Relaxed point defects in AlMgGaO4 (Imma)

Each is one defect in a periodic cell, named by the atoms that it adds and removes. Nearby atoms may have rearranged, and its site needn't be the most stable one. Unless it was free, the lattice is the bulk crystal's, which may come from another functional.

One interstitial H atom (Al8Ga8HMg8O32, net moment 1 μB), relaxed in r2SCAN with the lattice free:
57
Lattice="-5.8323 5.7542 -0.0007 0.001 5.7542 8.1435 11.6666 11.5084 16.2883" pbc="T T T"
O 0 2.835 2.067
Ga -4.376 7.194 2.064
Al -0.001 4.319 3.13
O -4.36 7.194 4.011
Mg -2.912 8.635 4.078
O 1.47 4.319 4.152
Ga 4.373 4.321 6.114
O -0.031 5.685 6.083
O 2.946 5.69 6.138
O -2.918 8.672 6.133
Ga -4.373 10.057 6.111
H 1.369 7.194 6.237
Al 2.931 7.194 7.206
O -4.383 10.075 8.072
O -1.443 10.072 8.083
Mg 0.002 11.508 8.149
O 4.394 7.194 8.224
Mg 0 8.637 8.156
O 1.461 7.194 8.261
Al -2.913 10.074 9.096
O 2.919 8.59 10.169
O 5.833 8.591 10.202
O -2.913 11.552 10.168
O 0.001 11.552 10.201
Ga -1.457 12.948 10.183
Al 5.832 10.069 11.274
O -1.471 12.948 12.143
O 1.466 12.948 12.115
Mg 2.918 11.508 12.215
O 4.363 10.072 12.287
O 7.303 10.069 12.296
Al -0.003 12.948 13.152
O 5.838 11.472 14.238
O -0.03 14.457 14.226
Ga 7.293 10.086 14.256
O 8.748 11.47 14.278
O 2.947 14.453 14.281
Ga 4.374 15.821 14.257
Al 8.754 12.948 15.346
O 1.451 15.821 16.216
O 4.39 15.824 16.227
Mg 5.836 14.388 16.293
Mg 5.834 17.259 16.3
O 7.283 12.948 16.362
O 10.227 12.948 16.363
Al 2.921 15.822 17.24
Ga 7.295 12.948 18.314
O 8.754 14.344 18.302
O 2.921 17.307 18.302
Ga 4.377 18.702 18.328
O 5.834 17.308 18.355
O 4.363 18.702 20.293
Mg 8.751 14.388 20.359
O 10.196 15.824 20.431
Mg 8.755 17.262 20.366
Al 5.834 18.702 21.312
O 5.839 20.179 22.381
